Relaxed surfaces of CsTaCu2S4 (Ama2)

Miller indices refer to the conventional cell with roughly a = 7.5 Å, b = 19.4 Å, c = 5.5 Å. A slab's termination, or an adsorbate's site, needn't be the most stable one. Unless it was free, the lattice is the bulk crystal's, which may come from another functional.

A (010) slab (4 Cs, 8 Cu, 16 S and 4 Ta atoms), relaxed in r2SCAN+rVV10:
32
Lattice="5.5288 0 0 0 7.5077 0 0 0 33.5145" pbc="T T F"
S 4.108 5.631 8.184
Cs 4.055 1.877 8.653
Ta 5.527 5.631 9.952
S 1.352 3.773 10.063
Cu 2.767 5.631 10.074
S 1.352 7.489 10.063
S 4.233 5.631 11.884
Cu 0.093 3.758 12.001
Cu 0.093 7.504 12.001
S 4.23 1.877 12.116
S 1.357 0.026 13.939
Cu 2.766 1.877 13.922
S 1.357 3.728 13.939
Ta 0.004 1.877 14.032
Cs 4.111 5.631 15.453
S 4.116 1.877 15.815
S 1.352 5.631 17.7
Cs 1.347 1.877 18.062
Ta 2.769 5.631 19.483
S 4.121 3.779 19.575
Cu 0.002 5.631 19.592
S 4.121 7.482 19.575
S 1.465 5.631 21.399
Cu 2.857 0.004 21.513
Cu 2.857 3.75 21.513
S 1.469 1.877 21.631
Cu 0.002 1.877 23.44
S 4.116 0.019 23.452
S 4.116 3.735 23.452
Ta 2.763 1.877 23.563
Cs 1.291 5.631 24.861
S 1.344 1.877 25.331

A (010) slab (6 Cs, 12 Cu, 24 S and 6 Ta atoms), relaxed in r2SCAN+rVV10 with the first 18 atoms held:
48
Lattice="5.5288 0 0 0 7.5077 0 0 0 43.0282" pbc="T T F"
S 4.109 1.877 15.811
S 1.345 5.631 17.704
Cs 1.342 1.877 18.058
Ta 2.762 5.631 19.487
S 4.117 3.78 19.576
Cu 5.527 5.631 19.601
S 4.117 7.482 19.576
S 1.463 5.631 21.407
Cu 2.853 0 21.514
Cu 2.853 3.754 21.514
S 1.463 1.877 21.621
Cu 5.527 1.877 23.428
S 4.117 0.026 23.452
Ta 2.762 1.877 23.541
S 4.117 3.728 23.452
Cs 1.342 5.631 24.97
S 1.345 1.877 25.325
S 4.109 5.631 27.217
S 4.109 5.631 8.175
Cs 4.056 1.877 8.648
Ta 5.526 5.631 9.945
S 1.351 3.773 10.057
Cu 2.766 5.631 10.065
S 1.351 7.489 10.057
S 4.23 5.631 11.875
Cu 0.088 3.757 11.994
Cu 0.088 7.505 11.994
S 4.223 1.877 12.112
S 1.35 0.025 13.935
Cu 2.76 1.877 13.918
S 1.35 3.729 13.935
Ta 5.526 1.877 14.027
Cs 4.105 5.631 15.45
Cs 4.105 1.877 27.578
Ta 5.526 5.631 29.001
S 1.35 3.779 29.093
Cu 2.76 5.631 29.11
S 1.35 7.482 29.093
S 4.223 5.631 30.916
Cu 0.088 0.003 31.034
Cu 0.088 3.751 31.034
S 4.23 1.877 31.153
S 1.351 0.019 32.971
Cu 2.766 1.877 32.963
S 1.351 3.735 32.971
Ta 5.526 1.877 33.084
Cs 4.056 5.631 34.381
S 4.109 1.877 34.853
